Relaxed structures: amorphous Zn47Sn33W20 oxide

A learned potential made each cell by melting and quenching, and DFT then relaxed it at 0 K.

A cell of the glass, with its volume free (O62Sn12W7Zn17), relaxed in r2SCAN+rVV10:
98
Lattice="10.7872 0 0 0 10.7872 0 0 0 10.7872" pbc="T T T"
Zn 0.437 1.933 0.09
Sn 5.902 2.06 0.154
Zn 0.741 7.202 0.343
O 4.631 5.34 0.358
Sn 3.272 3.882 0.655
O 7.391 9.238 0.68
O 9.776 7.946 1.02
W 9.635 4.516 1.11
O 1.848 2.587 1.183
O 9.785 2.684 1.391
O 0.4 5.417 1.426
O 2.325 7.365 1.356
O 7.018 1.419 1.646
Sn 5.337 6.686 1.615
O 1.601 10.098 1.647
O 4.773 2.879 1.744
O 4.352 9.721 1.769
Zn 6.102 10.503 1.864
W 8.517 8.665 2.042
O 7.185 7.2 2.219
O 9.278 10.365 2.318
W 2.857 9.052 2.402
Zn 8.645 1.616 2.514
O 8.643 4.799 2.508
O 2.907 4.553 2.633
O 5.808 5.071 2.834
Zn 0.289 10.652 2.966
Zn 1.818 2.806 3.117
Sn 1.763 6.143 3.062
O 4.111 7.371 3.075
O 1.129 8.043 3.372
O 6.99 9.614 3.405
W 4.978 3.601 3.596
O 9.094 7.89 3.711
Zn 7.829 6.175 3.856
O 1.065 1.264 3.988
O 10.737 5.613 3.96
O 2.961 9.743 4.044
O 3.62 2.392 4.088
O 6.394 2.758 4.288
O 8.822 1.708 4.456
Zn 8.264 10.55 4.59
Zn 2.829 0.743 4.774
Sn 10.759 8.296 4.944
Zn 6.066 8.694 4.873
O 10.15 10.15 4.889
O 4.54 4.697 5.015
O 2.286 6.096 5.025
Zn 4.155 6.668 4.972
O 1.061 3.652 5.105
O 8.685 4.866 5.073
O 6.782 6.905 5.417
Zn 10.605 1.497 5.471
W 10.547 4.89 5.625
Sn 7.904 3.097 5.68
Zn 2.778 4.356 5.855
O 4.541 8.218 5.955
O 6.82 10.215 5.969
O 10.282 6.825 6.23
O 1.449 8.583 6.37
O 3.207 0.256 6.529
O 9.827 3.304 6.485
O 6.565 4.12 6.795
O 7.721 1.637 7.055
O 10.697 0.774 7.238
Sn 3.317 9.162 7.189
O 0.886 5.161 7.299
Sn 6.84 6.23 7.285
W 6.546 0.337 7.51
O 3.189 3.526 7.538
O 5.194 1.625 7.737
Sn 0.848 7.265 7.813
O 8.573 5.522 7.952
Zn 3.171 1.414 8.068
O 5.134 9.752 8.121
Sn 5.193 3.643 8.251
O 5.153 5.662 8.271
O 10.414 8.985 8.335
O 2.789 7.512 8.364
W 0.37 10.599 8.649
Sn 1.319 3.839 8.746
O 7.216 7.709 8.764
O 2.128 10.139 8.761
O 7.544 10.489 8.836
O 1.565 1.893 9.036
Zn 8.583 3.939 9.058
Zn 8.877 6.905 9.394
O 6.854 3.147 9.522
O 0.01 6.681 9.493
Zn 3.904 6.478 9.617
O 10.381 3.636 9.844
Sn 6.171 9.166 9.819
O 4.266 2.822 9.939
O 2.33 4.978 9.999
O 10.415 0.339 10.188
O 5.476 0.167 10.58
O 8.542 5.333 10.718
O 5.014 7.818 10.716

A cell of the glass, with its volume free (O65Sn12W8Zn17), relaxed in r2SCAN+rVV10:
102
Lattice="11.0324 0 0 0 11.0324 0 0 0 11.0324" pbc="T T T"
O 10.371 4.16 0.255
O 10.424 1.141 0.389
O 4.991 3.629 0.466
Sn 8.625 5.05 0.697
O 0.361 7.792 0.656
O 2.177 10.196 0.687
Zn 0.735 5.775 0.958
Sn 4.139 10.811 1.036
Zn 9.111 8.098 1.13
Zn 5.616 7.414 1.183
O 6.123 0.21 1.251
O 7.15 8.553 1.302
Zn 11.024 2.665 1.548
O 2.599 6.475 1.529
O 1.915 2.854 1.631
Sn 2.056 8.43 1.629
O 4.185 8.786 1.687
O 7.808 3.758 2.037
O 9.021 6.411 2.18
Sn 5.743 3.887 2.299
O 6.254 5.883 2.335
O 0.103 4.926 2.638
O 3.974 0.696 2.803
O 9.625 9.208 2.83
O 9.932 2.071 3.046
O 3.963 3.941 3.084
Zn 5.936 0.582 3.158
Zn 3.213 5.672 3.211
Zn 2.851 2.235 3.319
O 7.847 0.107 3.563
O 2.199 8.774 3.576
O 6.333 2.484 3.666
Sn 7.793 6.208 3.74
Zn 4.199 8.688 3.677
O 1.32 0.899 3.812
Sn 8.282 2.838 3.829
O 4.498 6.846 4.203
W 8.658 9.703 4.212
O 5.535 9.876 4.34
O 8.951 4.66 4.369
W 0.129 5.069 4.413
O 7.816 8.057 4.45
O 1.797 5.623 4.537
Zn 2.116 10.402 4.569
Sn 10.752 1.406 4.789
O 0.252 3.436 5.156
O 6.587 5.624 5.291
O 10.387 6.505 5.334
O 10.016 10.432 5.252
O 2.883 2.712 5.387
O 8.947 1.996 5.551
O 3.636 11.028 5.643
W 5.063 6.404 5.931
W 5.359 10.719 5.997
O 6.057 1.302 6.143
O 7.381 10.068 6.073
O 3.546 7.932 6.196
O 1.406 9.537 6.388
O 4.101 5.125 6.511
O 0.694 1.165 6.641
Zn 8.028 0.855 6.745
W 2.121 2.336 6.907
O 1.405 6.461 7.118
W 2.113 8.094 7.233
Sn 10.332 6.661 7.349
O 5.645 7.429 7.368
O 8.515 7.351 7.417
Zn 10.942 10.386 7.387
O 1.425 3.798 7.684
Zn 8.038 9.184 7.681
O 5.083 10.156 7.747
O 3.273 1.52 7.961
O 9.121 10.858 8.024
O 0.118 8.305 8.231
O 6.415 5.094 8.432
O 10.012 5.113 8.471
O 5.948 2.245 8.828
O 2.966 8.283 8.855
O 9.881 2.253 9.017
Zn 7.649 6.567 8.965
Sn 5.05 8.484 9.016
Zn 4.669 0.738 9.094
O 7.03 8.743 9.324
Sn 0.176 3.858 9.374
O 3.98 4.201 9.442
O 0.238 10.711 9.396
W 5.849 3.845 9.566
W 9.609 0.684 9.886
O 1.401 2.398 9.962
Zn 10.857 8.818 10.097
O 7.809 0.733 10.177
Zn 3.28 6.059 10.275
O 5.008 10.089 10.286
O 1.695 5.02 10.42
O 4.902 6.991 10.392
Zn 1.506 0.569 10.59
O 7.359 3.978 10.581
O 8.637 6.649 10.589
O 3.592 1.254 10.744
O 9.216 9.739 10.772
Sn 2.947 3.193 10.999
Sn 7.136 10.017 11.009

A cell of the glass, with its volume free (O62Sn12W7Zn17), relaxed in r2SCAN+rVV10:
98
Lattice="10.9506 0 0 0 10.9506 0 0 0 10.9506" pbc="T T T"
O 5.209 10.372 0.097
Zn 2.259 3.833 0.175
Sn 9.515 5.128 0.541
Sn 4.064 0.841 0.891
O 0.426 4.087 0.926
O 7.969 9.037 0.928
O 8.175 0.706 1.06
O 8.828 3.302 1.24
O 2.271 10.527 1.248
O 3.095 2.52 1.299
O 7.721 5.926 1.373
O 2.973 5.251 1.49
Sn 10.624 2.384 1.613
W 7.031 7.629 1.565
Sn 9.472 10.242 1.626
Zn 3.565 7.057 1.7
Sn 7.012 2.185 1.806
O 5.947 3.952 1.875
O 10.293 6.035 2.131
O 5.343 7.72 2.103
Zn 1.176 5.501 2.35
O 10.679 8.792 2.306
Zn 3.998 3.882 2.414
O 10.67 0.66 2.547
O 5.363 1.173 2.542
Sn 1.575 9.446 2.742
O 2.064 7.508 2.875
Zn 6.822 5.126 3.086
O 7.749 7.678 3.277
Zn 9.707 7.335 3.351
O 7.961 2.149 3.62
O 10.633 3.239 3.619
O 3.403 9.679 3.697
O 8.871 10.14 3.733
O 8.428 4.794 4.093
O 3.689 3.287 4.227
O 1.789 5.064 4.242
Zn 4.998 1.797 4.329
O 5.686 5.781 4.45
O 0.929 10.311 4.476
W 9.094 3.212 4.572
Zn 1.535 6.932 4.786
Zn 6.598 7.342 4.935
W 10.13 10.671 4.881
O 10.583 7.217 5.036
O 9.881 1.395 5.376
W 3.859 9.655 5.435
O 5.353 8.765 5.472
O 4.341 0.432 5.55
O 6.223 2.631 5.622
W 2.442 3.889 5.565
Zn 5.723 4.475 5.813
O 2.491 8.269 5.853
O 1.989 2.239 6.052
O 7.804 7.863 6.278
O 7.29 10.794 6.268
O 9.053 3.557 6.361
O 9.999 9.672 6.354
O 3.896 4.401 6.601
O 1.271 4.75 6.756
Sn 9.728 7.588 6.782
Sn 6.364 1.356 7.161
O 6.859 5.046 7.368
O 3.4 9.965 7.439
Zn 2.746 1.139 7.599
O 9.46 5.738 7.611
Sn 7.388 9.32 7.626
O 0.589 7.243 7.749
Sn 2.257 8.346 7.892
O 4.61 1.539 8.044
W 8.265 4.253 8.103
O 7.602 2.555 8.259
O 3.525 6.862 8.284
O 1.001 0.623 8.353
Zn 3.552 4.816 8.413
O 5.691 8.373 8.392
Sn 0.372 5.308 8.507
O 9.01 8.495 8.513
O 6.73 10.845 8.779
Zn 0.05 2.102 8.88
O 10.133 3.7 8.875
Zn 4.626 10.74 9.132
O 1.972 4.4 9.346
W 5.013 7.146 9.589
O 1.476 8.936 9.598
O 5.043 5.253 9.668
O 7.982 4.729 9.914
Zn 10.442 8.267 9.892
O 3.081 0.716 10.02
O 10.524 6.295 10.168
Sn 1.265 10.834 10.31
Zn 6.946 0.211 10.629
O 6.493 7.287 10.647
Zn 6.191 4.025 10.654
O 0.328 1.63 10.822
O 3.872 7.765 10.77
O 10.391 9.991 10.799
O 6.046 2.111 10.945

A cell of the glass, with its volume free (O62Sn12W7Zn17), relaxed in r2SCAN+rVV10:
98
Lattice="10.9285 0 0 0 10.9285 0 0 0 10.9285" pbc="T T T"
O 6.242 8.593 0.089
O 5.299 5.216 0.211
Zn 2.892 10.517 0.203
Zn 7.93 9.935 0.286
O 9.486 8.47 0.547
O 9.276 3.553 0.647
Zn 0.672 8.197 0.657
O 2.731 5.47 0.825
O 10.713 0.816 0.86
W 8.742 6.923 1.059
O 6.597 2.904 1.212
Zn 5.12 8.148 1.547
O 3.498 9.221 1.527
Zn 4.114 2.063 1.706
O 9.87 5.794 1.871
Sn 5.576 4.831 2.117
O 7.827 10.302 2.114
O 2.697 0.798 2.157
O 7.412 7.378 2.16
O 5.343 0.702 2.31
Zn 0.876 1.382 2.344
Zn 2.604 6.732 2.412
O 1.008 7.699 2.366
O 4.638 6.542 2.573
Sn 9.677 3.861 2.671
O 0.674 3.269 2.826
O 4.219 3.634 2.909
Sn 7.179 1.083 3.038
O 8.846 2.106 3.038
O 7.346 4.788 2.995
Sn 3.951 10.376 3.168
O 5.403 8.952 3.417
Zn 2.24 4.089 3.635
Sn 7.396 8.968 3.65
O 0.23 0.151 3.803
Zn 0.755 8.918 3.757
O 9.297 8.464 3.966
O 2.619 5.891 4.247
O 2.626 9.369 4.335
O 6.12 2.314 4.363
O 9.529 4.779 4.427
Zn 4.542 6.911 4.503
O 7.341 10.77 4.605
Sn 7.526 5.418 4.914
O 6.698 7.249 4.855
O 3.055 2.947 5.062
O 5.381 4.947 5.149
W 4.809 3.19 5.227
O 4.453 0.094 5.25
W 0.134 0.763 5.496
O 0.616 8.07 5.532
Zn 1.561 6.408 5.733
O 10.368 2.374 5.874
Sn 9.619 8.138 5.897
Zn 6.195 0.153 6.147
O 1.747 0.638 6.114
O 4.187 7.772 6.233
Sn 3.297 9.701 6.21
O 7.827 3.933 6.301
O 8.88 6.302 6.266
O 10.088 10.429 6.332
Sn 9.814 4.299 6.415
O 7.912 9.043 6.545
O 0.775 4.827 6.663
Zn 6.242 7.967 6.716
O 5.147 2.73 6.911
O 7.542 0.977 7.327
Zn 6.994 2.768 7.599
O 5.415 9.738 7.572
O 1.831 6.899 7.783
O 2.258 9.673 7.835
Zn 3.785 6.852 7.926
Sn 8.617 10.36 7.892
O 9.953 8.118 7.951
O 6.71 6.928 8.271
O 9.694 4.931 8.418
Zn 8.612 6.631 8.387
Sn 0.676 5.443 8.669
Sn 0.863 8.58 8.691
O 4.251 5.222 8.87
O 10.314 10.47 8.965
O 10.466 2.24 9.343
O 7.45 9.713 9.334
O 7.154 3.596 9.365
O 4.178 8.081 9.389
O 1.863 4.156 9.538
Zn 6.237 5.615 9.517
W 5.46 9.325 9.455
O 0.459 6.967 9.993
W 0.274 0.833 10.07
O 2.019 1.113 10.055
O 4.655 10.729 10.13
W 3.444 4.536 10.416
O 1.235 9.589 10.417
O 8.072 1.063 10.608
O 8.067 6.111 10.561
W 7.832 2.78 10.849
O 3.919 2.914 10.922
